Relaxed structures from a DFT study of these cases:
- MoO2Cl2 adsorbed on a full inhibitor layer of aniline (bound by aniline → C6H6N* + ½ H2; 4.5 per nm²) on bare TiN(100)
- the reaction MoO2Cl2 → MoO2Cl2* (between the inhibitors) at a full inhibitor layer of aniline (bound by aniline → C6H6N* + ½ H2; 4.5 per nm²) on bare TiN(100)
- the reaction [C6H6N]* + MoO2Cl2 → Cl* + [C6H6N]MoO2Cl at a full inhibitor layer of aniline (bound by aniline → C6H6N* + ½ H2; 4.5 per nm²) on bare TiN(100)
- MoO2Cl2 adsorbed on a full inhibitor layer of aniline (bound by aniline → C6H6N* + ½ H2; 4.5 per nm²), less one molecule per cell, on bare TiN(100)
- the reaction MoO2Cl2 → MoO2Cl* + Cl* at a full inhibitor layer of aniline (bound by aniline → C6H6N* + ½ H2; 4.5 per nm²), less one molecule per cell, on bare TiN(100)

They can include metastable forms and reference structures, such as a clean host or a free molecule. Learned potentials proposed many of the starting structures, and made any amorphous part.

A slab (C48Cl2H48MoN88O2Ti80), relaxed in r2SCAN+rVV10 with the first 80 atoms held:
269
Lattice="13.3585 0 0 0 13.3585 0 0 0 30" pbc="T T F"
N 0 0 6
N 6.679 0 6
Ti 4.676 0.668 6
Ti 11.355 0.668 6
N 2.672 1.336 6
N 9.351 1.336 6
Ti 0.668 2.004 6
Ti 7.347 2.004 6
N 5.343 2.672 6
N 12.023 2.672 6
Ti 3.34 3.34 6
Ti 10.019 3.34 6
N 1.336 4.008 6
N 8.015 4.008 6
Ti 6.011 4.676 6
Ti 12.691 4.676 6
N 4.008 5.343 6
N 10.687 5.343 6
Ti 2.004 6.011 6
Ti 8.683 6.011 6
N 0 6.679 6
N 6.679 6.679 6
Ti 4.676 7.347 6
Ti 11.355 7.347 6
N 2.672 8.015 6
N 9.351 8.015 6
Ti 0.668 8.683 6
Ti 7.347 8.683 6
N 5.343 9.351 6
N 12.023 9.351 6
Ti 3.34 10.019 6
Ti 10.019 10.019 6
N 1.336 10.687 6
N 8.015 10.687 6
Ti 6.011 11.355 6
Ti 12.691 11.355 6
N 4.008 12.023 6
N 10.687 12.023 6
Ti 2.004 12.691 6
Ti 8.683 12.691 6
Ti 0 0 8.112
Ti 6.679 0 8.112
N 4.676 0.668 8.112
N 11.355 0.668 8.112
Ti 2.672 1.336 8.112
Ti 9.351 1.336 8.112
N 0.668 2.004 8.112
N 7.347 2.004 8.112
Ti 5.343 2.672 8.112
Ti 12.023 2.672 8.112
N 3.34 3.34 8.112
N 10.019 3.34 8.112
Ti 1.336 4.008 8.112
Ti 8.015 4.008 8.112
N 6.011 4.676 8.112
N 12.691 4.676 8.112
Ti 4.008 5.343 8.112
Ti 10.687 5.343 8.112
N 2.004 6.011 8.112
N 8.683 6.011 8.112
Ti 0 6.679 8.112
Ti 6.679 6.679 8.112
N 4.676 7.347 8.112
N 11.355 7.347 8.112
Ti 2.672 8.015 8.112
Ti 9.351 8.015 8.112
N 0.668 8.683 8.112
N 7.347 8.683 8.112
Ti 5.343 9.351 8.112
Ti 12.023 9.351 8.112
N 3.34 10.019 8.112
N 10.019 10.019 8.112
Ti 1.336 10.687 8.112
Ti 8.015 10.687 8.112
N 6.011 11.355 8.112
N 12.691 11.355 8.112
Ti 4.008 12.023 8.112
Ti 10.687 12.023 8.112
N 2.004 12.691 8.112
N 8.683 12.691 8.112
Ti 4.699 0.651 10.222
Ti 11.379 0.651 10.222
N 2.678 1.329 10.238
N 9.357 1.329 10.238
Ti 0.67 2.003 10.231
Ti 7.35 2.003 10.231
N 5.338 2.678 10.242
N 12.017 2.678 10.242
Ti 3.311 3.354 10.222
Ti 9.99 3.354 10.222
Ti 6.057 4.686 10.229
Ti 12.736 4.686 10.229
N 4.007 5.343 10.249
N 10.687 5.343 10.25
Ti 1.96 6.005 10.221
Ti 8.64 6.005 10.221
Ti 4.7 7.33 10.221
Ti 11.379 7.33 10.222
N 2.678 8.009 10.238
N 9.357 8.009 10.238
Ti 0.67 8.682 10.231
Ti 7.35 8.682 10.231
N 5.338 9.357 10.242
N 12.017 9.357 10.242
Ti 3.311 10.034 10.222
Ti 9.99 10.034 10.222
Ti 6.057 11.366 10.229
Ti 12.736 11.366 10.229
N 4.007 12.022 10.249
N 10.687 12.022 10.249
Ti 1.961 12.684 10.221
Ti 8.64 12.684 10.221
N 6.677 0.006 10.258
N 13.356 0.006 10.258
N 1.338 4.001 10.254
N 8.018 4.001 10.254
N 6.677 6.685 10.258
N 13.356 6.685 10.258
N 1.339 10.681 10.254
N 8.018 10.681 10.254
Ti 2.662 1.342 12.228
Ti 9.342 1.342 12.227
Ti 5.352 2.663 12.224
Ti 12.031 2.663 12.225
Ti 4.002 5.345 12.239
Ti 10.681 5.345 12.24
Ti 2.663 8.021 12.226
Ti 9.342 8.021 12.226
Ti 5.352 9.342 12.224
Ti 12.031 9.342 12.225
Ti 4.002 12.025 12.239
Ti 10.681 12.025 12.24
N 4.646 0.668 12.327
N 11.325 0.668 12.326
N 0.67 2.005 12.33
N 7.35 2.005 12.33
N 3.361 3.332 12.333
N 10.041 3.332 12.333
N 6.005 4.679 12.34
N 12.685 4.68 12.339
N 2.016 6.016 12.324
N 8.695 6.016 12.325
N 4.645 7.348 12.326
N 11.325 7.348 12.326
N 0.671 8.685 12.33
N 7.35 8.685 12.33
N 3.361 10.011 12.334
N 10.041 10.01 12.334
N 6.005 11.358 12.34
N 12.685 11.359 12.339
N 2.015 12.695 12.324
N 8.695 12.695 12.325
Ti 1.37 4.003 12.54
Ti 8.048 4.003 12.539
Ti 6.65 6.669 12.527
Ti 13.33 6.669 12.53
Ti 1.37 10.682 12.539
Ti 8.049 10.681 12.539
Ti 6.65 13.347 12.527
Ti 13.329 13.348 12.53
H 2.907 1.774 14.425
H 9.573 1.767 14.422
H 2.876 8.435 14.435
H 9.543 8.427 14.434
N 6.585 0.168 14.489
N 13.26 0.167 14.489
N 1.433 4.032 14.495
N 8.111 4.033 14.495
N 6.58 6.849 14.489
N 13.262 6.85 14.488
N 1.437 10.716 14.496
N 8.115 10.715 14.497
H 5.135 4.587 14.606
H 11.828 4.582 14.605
H 5.148 11.259 14.608
H 11.824 11.257 14.601
H 0.466 0.966 14.778
H 7.149 0.967 14.775
H 1.036 4.912 14.825
H 7.718 4.914 14.823
H 0.469 7.649 14.776
H 7.145 7.648 14.776
H 1.045 11.6 14.819
H 7.729 11.602 14.82
C 2.486 2.028 15.397
C 9.161 2.027 15.396
C 2.474 8.709 15.41
C 9.146 8.705 15.41
C 5.199 5.133 15.543
C 11.88 5.133 15.54
C 5.211 11.806 15.545
C 11.886 11.801 15.539
C 1.765 3.227 15.555
C 8.446 3.23 15.555
C 5.936 6.333 15.593
C 12.613 6.335 15.591
C 1.768 9.918 15.561
C 8.446 9.917 15.562
C 5.944 13.007 15.594
C 12.618 13.003 15.593
H 3.345 0.292 16.308
H 10.02 0.291 16.308
H 3.321 6.972 16.331
H 9.989 6.966 16.33
C 2.799 1.213 16.476
C 9.479 1.215 16.475
C 2.787 7.901 16.493
C 9.46 7.897 16.493
H 4.144 3.632 16.641
H 10.823 3.633 16.637
H 4.163 10.301 16.645
H 10.839 10.291 16.633
C 4.662 4.58 16.698
C 11.336 4.584 16.693
C 11.353 11.241 16.693
C 4.678 11.251 16.701
C 6.064 0.291 16.843
C 12.737 0.282 16.843
C 6.056 6.974 16.842
C 12.724 6.98 16.838
H 6.599 1.232 16.897
H 13.268 1.225 16.904
C 1.405 3.585 16.873
C 8.099 3.596 16.874
H 6.594 7.913 16.897
H 13.262 7.92 16.894
C 1.423 10.293 16.878
C 8.108 10.296 16.88
H 0.863 4.511 17.034
H 7.571 4.53 17.035
H 0.898 11.23 17.034
H 7.589 11.236 17.036
C 2.428 1.584 17.762
C 9.12 1.593 17.763
C 2.431 8.288 17.78
C 9.111 8.288 17.781
C 1.738 2.781 17.949
C 4.813 5.213 17.927
C 11.47 5.223 17.92
C 4.827 11.886 17.929
C 11.503 11.871 17.924
C 8.439 2.796 17.951
C 5.509 6.418 17.985
C 12.166 6.429 17.979
C 1.756 9.496 17.958
C 8.443 9.499 17.96
C 5.519 13.093 17.987
C 12.195 13.078 17.986
H 2.672 0.946 18.602
H 9.368 0.956 18.602
H 2.677 7.656 18.624
H 9.358 7.657 18.625
H 4.396 4.767 18.821
H 11.038 4.785 18.811
H 4.41 11.44 18.824
H 11.087 11.425 18.819
H 12.317 0.236 18.931
H 5.637 0.253 18.932
H 1.431 3.082 18.944
H 5.63 6.934 18.931
H 12.274 6.95 18.924
H 8.172 3.117 18.951
H 1.477 9.819 18.955
H 8.173 9.827 18.958
O 12.454 2.535 20.083
O 10.026 3.619 20.808
Mo 11.21 2.489 21.224
Cl 10.32 0.402 21.3
Cl 12.036 2.965 23.277

A slab (C48Cl2H48MoN88O2Ti80), relaxed in r2SCAN+rVV10 with the first 80 atoms held:
269
Lattice="13.3585 0 0 0 13.3585 0 0 0 30" pbc="T T F"
N 0 0 6
N 6.679 0 6
Ti 4.676 0.668 6
Ti 11.355 0.668 6
N 2.672 1.336 6
N 9.351 1.336 6
Ti 0.668 2.004 6
Ti 7.347 2.004 6
N 5.343 2.672 6
N 12.023 2.672 6
Ti 3.34 3.34 6
Ti 10.019 3.34 6
N 1.336 4.008 6
N 8.015 4.008 6
Ti 6.011 4.676 6
Ti 12.691 4.676 6
N 4.008 5.343 6
N 10.687 5.343 6
Ti 2.004 6.011 6
Ti 8.683 6.011 6
N 0 6.679 6
N 6.679 6.679 6
Ti 4.676 7.347 6
Ti 11.355 7.347 6
N 2.672 8.015 6
N 9.351 8.015 6
Ti 0.668 8.683 6
Ti 7.347 8.683 6
N 5.343 9.351 6
N 12.023 9.351 6
Ti 3.34 10.019 6
Ti 10.019 10.019 6
N 1.336 10.687 6
N 8.015 10.687 6
Ti 6.011 11.355 6
Ti 12.691 11.355 6
N 4.008 12.023 6
N 10.687 12.023 6
Ti 2.004 12.691 6
Ti 8.683 12.691 6
Ti 0 0 8.112
Ti 6.679 0 8.112
N 4.676 0.668 8.112
N 11.355 0.668 8.112
Ti 2.672 1.336 8.112
Ti 9.351 1.336 8.112
N 0.668 2.004 8.112
N 7.347 2.004 8.112
Ti 5.343 2.672 8.112
Ti 12.023 2.672 8.112
N 3.34 3.34 8.112
N 10.019 3.34 8.112
Ti 1.336 4.008 8.112
Ti 8.015 4.008 8.112
N 6.011 4.676 8.112
N 12.691 4.676 8.112
Ti 4.008 5.343 8.112
Ti 10.687 5.343 8.112
N 2.004 6.011 8.112
N 8.683 6.011 8.112
Ti 0 6.679 8.112
Ti 6.679 6.679 8.112
N 4.676 7.347 8.112
N 11.355 7.347 8.112
Ti 2.672 8.015 8.112
Ti 9.351 8.015 8.112
N 0.668 8.683 8.112
N 7.347 8.683 8.112
Ti 5.343 9.351 8.112
Ti 12.023 9.351 8.112
N 3.34 10.019 8.112
N 10.019 10.019 8.112
Ti 1.336 10.687 8.112
Ti 8.015 10.687 8.112
N 6.011 11.355 8.112
N 12.691 11.355 8.112
Ti 4.008 12.023 8.112
Ti 10.687 12.023 8.112
N 2.004 12.691 8.112
N 8.683 12.691 8.112
Ti 4.7 0.651 10.221
Ti 11.379 0.651 10.223
N 2.679 1.329 10.237
N 9.358 1.329 10.238
Ti 0.671 2.003 10.231
Ti 7.35 2.003 10.232
N 5.338 2.678 10.242
N 12.018 2.677 10.242
Ti 3.311 3.355 10.222
Ti 9.991 3.354 10.223
Ti 6.056 4.687 10.229
Ti 12.736 4.686 10.229
N 4.007 5.343 10.249
N 10.687 5.343 10.249
Ti 1.961 6.005 10.222
Ti 8.64 6.004 10.221
Ti 4.699 7.331 10.223
Ti 11.379 7.331 10.222
N 2.678 8.009 10.237
N 9.357 8.009 10.238
Ti 0.67 8.682 10.232
Ti 7.35 8.682 10.231
N 5.338 9.357 10.242
N 12.017 9.357 10.242
Ti 3.311 10.033 10.223
Ti 9.99 10.034 10.224
Ti 6.057 11.366 10.23
Ti 12.735 11.365 10.229
N 4.008 12.022 10.249
Ti 1.961 12.683 10.221
Ti 8.641 12.684 10.223
N 6.677 0.006 10.259
N 13.356 0.006 10.258
N 1.339 4.002 10.254
N 8.018 4.001 10.254
N 6.677 6.686 10.258
N 13.356 6.686 10.259
N 1.338 10.681 10.255
N 8.018 10.681 10.255
N 10.687 12.022 10.25
Ti 2.664 1.343 12.225
Ti 9.342 1.342 12.226
Ti 5.353 2.663 12.224
Ti 12.033 2.661 12.224
Ti 4.002 5.346 12.239
Ti 10.681 5.345 12.239
Ti 2.66 8.021 12.228
Ti 9.343 8.021 12.226
Ti 5.352 9.342 12.224
Ti 12.032 9.342 12.225
Ti 4.002 12.025 12.239
Ti 10.682 12.025 12.242
N 4.646 0.669 12.325
N 11.327 0.668 12.328
N 0.672 2.007 12.328
N 7.35 2.006 12.331
N 3.362 3.332 12.333
N 10.041 3.331 12.333
N 6.005 4.68 12.339
N 12.685 4.679 12.339
N 2.015 6.016 12.324
N 8.695 6.016 12.323
N 4.646 7.348 12.327
N 11.325 7.347 12.326
N 0.67 8.684 12.331
N 7.35 8.684 12.329
N 3.361 10.012 12.332
N 10.04 10.011 12.336
N 6.006 11.358 12.34
N 12.685 11.358 12.341
N 2.017 12.695 12.324
N 8.695 12.695 12.326
Ti 1.37 4.003 12.538
Ti 8.049 4.004 12.537
Ti 6.651 6.67 12.524
Ti 13.328 6.668 12.527
Ti 1.369 10.683 12.538
Ti 8.048 10.681 12.541
Ti 6.65 13.347 12.528
Ti 13.334 13.346 12.525
H 2.872 1.758 14.436
H 9.526 1.752 14.43
H 9.562 8.442 14.445
H 2.937 8.476 14.387
N 6.575 0.168 14.491
N 13.282 0.177 14.485
N 1.438 4.042 14.494
N 8.115 4.046 14.494
N 13.258 6.842 14.491
N 6.594 6.854 14.488
N 1.433 10.706 14.499
N 8.103 10.71 14.5
H 5.154 4.59 14.603
H 11.806 4.583 14.589
H 5.133 11.261 14.607
H 11.867 11.261 14.633
H 0.49 0.977 14.765
H 7.14 0.965 14.779
H 1.047 4.927 14.816
H 7.737 4.937 14.816
H 0.47 7.636 14.782
H 7.156 7.656 14.774
H 1.035 11.581 14.839
H 7.701 11.59 14.821
C 2.474 2.036 15.411
C 9.126 2.027 15.405
C 2.505 8.697 15.362
C 9.166 8.72 15.421
C 5.222 5.132 15.542
C 11.878 5.118 15.532
C 1.775 9.888 15.544
C 5.191 11.811 15.542
C 1.771 3.247 15.561
C 8.435 3.244 15.558
C 5.96 6.331 15.595
C 12.619 6.314 15.592
C 8.445 9.921 15.567
C 11.89 11.84 15.551
C 5.925 13.012 15.593
C 12.616 13.047 15.587
H 3.382 6.949 16.231
H 3.315 0.298 16.334
H 9.951 0.279 16.318
H 10.047 7.005 16.35
C 2.83 7.861 16.42
C 2.785 1.229 16.496
C 9.43 1.213 16.485
C 9.501 7.927 16.509
H 4.167 3.628 16.637
H 10.829 3.603 16.618
H 4.135 10.31 16.639
C 11.35 4.549 16.683
C 4.688 4.575 16.697
H 10.799 10.376 16.663
C 4.65 11.259 16.696
C 11.309 11.329 16.703
C 6.037 0.298 16.841
C 12.694 0.372 16.817
C 12.749 6.939 16.849
C 6.087 6.966 16.846
H 6.572 1.239 16.896
H 13.232 1.313 16.859
C 1.428 3.625 16.877
C 8.095 3.62 16.876
H 6.628 7.904 16.904
H 13.288 7.876 16.913
C 1.426 10.221 16.872
C 8.1 10.299 16.884
H 0.905 4.563 17.031
H 7.584 4.563 17.035
H 7.562 11.228 17.036
H 0.887 11.145 17.058
C 2.468 8.206 17.716
C 2.432 1.62 17.781
C 9.081 1.602 17.773
C 9.153 8.322 17.795
C 4.841 5.204 17.927
C 11.511 5.165 17.92
C 1.779 9.399 17.928
C 4.792 11.895 17.925
C 11.394 12.017 17.909
C 1.761 2.829 17.959
C 8.422 2.817 17.955
C 5.541 6.408 17.988
C 12.21 6.368 17.989
C 8.458 9.518 17.969
C 5.486 13.103 17.983
C 12.091 13.223 17.954
H 2.726 7.557 18.542
H 2.678 0.991 18.627
H 9.323 0.968 18.616
H 9.424 7.707 18.644
H 11.101 4.708 18.812
H 4.424 4.758 18.821
H 4.369 11.453 18.818
H 10.908 11.624 18.793
H 5.598 0.264 18.928
H 12.154 0.421 18.882
H 5.663 6.921 18.935
H 12.34 6.871 18.941
H 1.502 9.689 18.934
H 8.15 3.142 18.953
H 1.483 3.153 18.956
H 8.185 9.847 18.966
Cl 1.363 12.208 20.3
Cl 12.255 9.449 20.448
O 11.613 12.55 21.229
Mo 12.871 11.434 21.364
O 13.225 11.209 22.992

A slab (C48Cl2H48MoN88O2Ti80), relaxed in r2SCAN+rVV10 with the first 80 atoms held:
269
Lattice="13.3585 0 0 0 13.3585 0 0 0 30" pbc="T T F"
N 0 0 6
N 6.679 0 6
Ti 4.676 0.668 6
Ti 11.355 0.668 6
N 2.672 1.336 6
N 9.351 1.336 6
Ti 0.668 2.004 6
Ti 7.347 2.004 6
N 5.343 2.672 6
N 12.023 2.672 6
Ti 3.34 3.34 6
Ti 10.019 3.34 6
N 1.336 4.008 6
N 8.015 4.008 6
Ti 6.011 4.676 6
Ti 12.691 4.676 6
N 4.008 5.343 6
N 10.687 5.343 6
Ti 2.004 6.011 6
Ti 8.683 6.011 6
N 0 6.679 6
N 6.679 6.679 6
Ti 4.676 7.347 6
Ti 11.355 7.347 6
N 2.672 8.015 6
N 9.351 8.015 6
Ti 0.668 8.683 6
Ti 7.347 8.683 6
N 5.343 9.351 6
N 12.023 9.351 6
Ti 3.34 10.019 6
Ti 10.019 10.019 6
N 1.336 10.687 6
N 8.015 10.687 6
Ti 6.011 11.355 6
Ti 12.691 11.355 6
N 4.008 12.023 6
N 10.687 12.023 6
Ti 2.004 12.691 6
Ti 8.683 12.691 6
Ti 0 0 8.112
Ti 6.679 0 8.112
N 4.676 0.668 8.112
N 11.355 0.668 8.112
Ti 2.672 1.336 8.112
Ti 9.351 1.336 8.112
N 0.668 2.004 8.112
N 7.347 2.004 8.112
Ti 5.343 2.672 8.112
Ti 12.023 2.672 8.112
N 3.34 3.34 8.112
N 10.019 3.34 8.112
Ti 1.336 4.008 8.112
Ti 8.015 4.008 8.112
N 6.011 4.676 8.112
N 12.691 4.676 8.112
Ti 4.008 5.343 8.112
Ti 10.687 5.343 8.112
N 2.004 6.011 8.112
N 8.683 6.011 8.112
Ti 0 6.679 8.112
Ti 6.679 6.679 8.112
N 4.676 7.347 8.112
N 11.355 7.347 8.112
Ti 2.672 8.015 8.112
Ti 9.351 8.015 8.112
N 0.668 8.683 8.112
N 7.347 8.683 8.112
Ti 5.343 9.351 8.112
Ti 12.023 9.351 8.112
N 3.34 10.019 8.112
N 10.019 10.019 8.112
Ti 1.336 10.687 8.112
Ti 8.015 10.687 8.112
N 6.011 11.355 8.112
N 12.691 11.355 8.112
Ti 4.008 12.023 8.112
Ti 10.687 12.023 8.112
N 2.004 12.691 8.112
N 8.683 12.691 8.112
N 0.001 -0.001 10.244
Ti 4.72 0.642 10.216
Ti 11.372 0.64 10.214
N 2.686 1.33 10.236
N 9.358 1.33 10.244
Ti 0.673 1.999 10.213
Ti 7.358 2.028 10.222
N 5.336 2.68 10.236
N 12.016 2.675 10.242
Ti 3.307 3.365 10.229
Ti 9.991 3.358 10.221
N 8.022 4.007 10.244
Ti 6.054 4.692 10.221
Ti 12.738 4.68 10.218
N 10.691 5.344 10.244
Ti 1.975 6.015 10.25
Ti 8.652 5.994 10.208
N 6.672 6.69 10.24
Ti 11.388 7.334 10.232
Ti 4.667 7.352 10.225
N 2.668 8.005 10.244
Ti 0.685 8.674 10.23
Ti 7.322 8.692 10.218
N 5.345 9.352 10.246
Ti 9.993 10.041 10.234
N 1.338 10.682 10.246
Ti 6.027 11.346 10.247
Ti 12.714 11.356 10.232
N 10.679 12.022 10.246
Ti 1.985 12.677 10.224
Ti 8.633 12.68 10.223
N 6.684 0.008 10.254
N 1.338 4.003 10.258
N 4.006 5.348 10.27
N 0 6.679 10.26
N 9.353 8.012 10.253
N 12.019 9.353 10.253
N 8.012 10.681 10.261
N 4.012 12.022 10.262
Ti 3.341 10.018 10.36
Ti 2.669 1.345 12.216
Ti 9.359 1.357 12.23
Ti 5.362 2.673 12.21
Ti 12.031 2.659 12.223
Ti 10.68 5.339 12.231
Ti 9.36 8.016 12.23
N 4.7 0.701 12.327
N 11.324 0.674 12.296
N 0.674 1.985 12.281
N 7.363 2.049 12.305
N 6.034 4.671 12.271
N 12.671 4.657 12.326
Ti 3.982 5.333 12.31
N 2.01 5.963 12.326
N 8.698 6.02 12.309
N 4.656 7.328 12.269
N 0.648 8.683 12.289
N 7.366 8.662 12.291
Ti 12.014 9.347 12.254
N 3.354 10.026 12.348
N 6.015 11.372 12.286
N 12.666 11.355 12.311
Ti 10.673 12.037 12.273
N 2.006 12.71 12.311
N 8.693 12.699 12.317
N 3.353 3.327 12.371
N 10.035 3.331 12.363
Ti 6.675 6.681 12.427
N 11.339 7.337 12.368
N 10.016 10.012 12.379
Ti 1.328 10.699 12.434
Ti 4.045 12.083 12.384
Ti 13.324 0 12.474
Ti 13.337 6.628 12.532
Ti 2.658 8.023 12.462
Ti 8.021 10.657 12.52
Ti 6.726 0.059 12.551
Ti 1.337 3.94 12.586
Ti 8.048 3.994 12.636
Ti 5.341 9.337 12.573
H 5.092 4.604 14.192
N 13.1 0.208 14.404
N 6.497 6.83 14.391
O 2.57 8.052 14.402
H 12.969 8.9 14.396
O 5.151 9.433 14.392
Mo 3.26 9.763 14.422
H 11.243 11.609 14.355
N 7.037 0.135 14.476
N 1.132 3.718 14.518
N 8.014 4.238 14.538
H 7.614 5.193 14.496
N 0.117 6.631 14.479
N 7.69 10.565 14.461
N 1.381 10.884 14.535
H 6.857 11.134 14.607
H 2.65 1.457 14.652
H 1.009 7.107 14.665
H 1.663 11.845 14.715
H 7.803 12.852 14.681
H 0.433 0.836 14.811
H 0.669 4.579 14.809
H 6.99 7.625 14.792
H 9.474 8.588 14.785
Cl 4.094 12.188 14.775
H 5.496 2.327 14.851
H 11.291 5.087 14.861
C 4.698 5.308 14.919
C 11.093 12.384 15.112
C 5.457 6.457 15.203
C 12.089 0.001 15.301
C 12.863 9.523 15.28
C 0.421 10.543 15.506
C 2.155 1.761 15.576
C 1.374 2.931 15.62
H 3.228 3.947 15.582
C 8.818 8.758 15.64
C 7.857 9.778 15.573
C 6.524 0.611 15.666
H 8.982 1.964 15.669
C 12.901 6.287 15.678
C 5.719 1.753 15.751
C 3.713 4.88 15.794
C 11.751 5.482 15.766
C 8.17 3.957 15.882
H 9.461 11.32 15.973
H 11.291 8.34 16.078
C 10.158 12.131 16.108
C 11.951 9.169 16.261
C 8.672 2.74 16.363
C 5.16 7.154 16.382
C 12.063 0.734 16.502
H 7.433 5.887 16.475
H 5.715 8.05 16.608
H 3.023 0.13 16.65
C 2.4 1.012 16.72
H 12.814 1.493 16.661
C 7.069 10.006 16.723
H 6.249 10.711 16.664
C 0.395 11.209 16.735
C 7.791 4.932 16.825
H 9.731 7.226 16.832
H 1.022 7.354 16.823
C 9.001 8.026 16.807
Cl 3.249 9.761 16.825
H 7.475 12.434 16.813
C 0.903 3.327 16.89
C 0.139 6.725 16.881
H 1.107 12.004 16.919
C 6.829 13.299 16.861
C 5.267 2.207 16.979
H 4.688 3.118 17.033
H 0.323 4.233 16.966
C 11.233 5.124 17.004
C 3.424 5.579 16.952
H 10.373 4.473 17.052
C 4.167 6.721 17.237
C 10.18 12.832 17.303
C 11.149 0.454 17.492
C 11.922 9.831 17.476
H 2.66 5.223 17.631
C 8.735 2.516 17.73
C 12.835 10.854 17.707
C 7.303 9.318 17.898
C 1.907 1.412 17.954
C 1.172 2.592 18.029
C 8.274 8.319 17.952
C 6.331 0.364 18.078
C 5.551 1.512 18.147
H 9.069 1.556 18.083
C 12.954 6.387 18.107
H 3.965 7.292 18.135
H 9.474 12.586 18.087
C 7.869 4.699 18.184
C 11.818 5.582 18.179
H 11.198 9.549 18.231
H 11.202 1.006 18.424
C 8.339 3.479 18.65
H 12.83 11.388 18.65
H 2.12 0.827 18.84
H 6.684 9.529 18.764
H 7.55 5.473 18.873
H 8.449 7.762 18.863
H 0.789 2.943 18.981
H 0.065 6.756 19.012
H 6.577 13.169 18.978
H 5.178 1.876 19.097
H 11.395 5.302 19.136
H 8.382 3.267 19.712
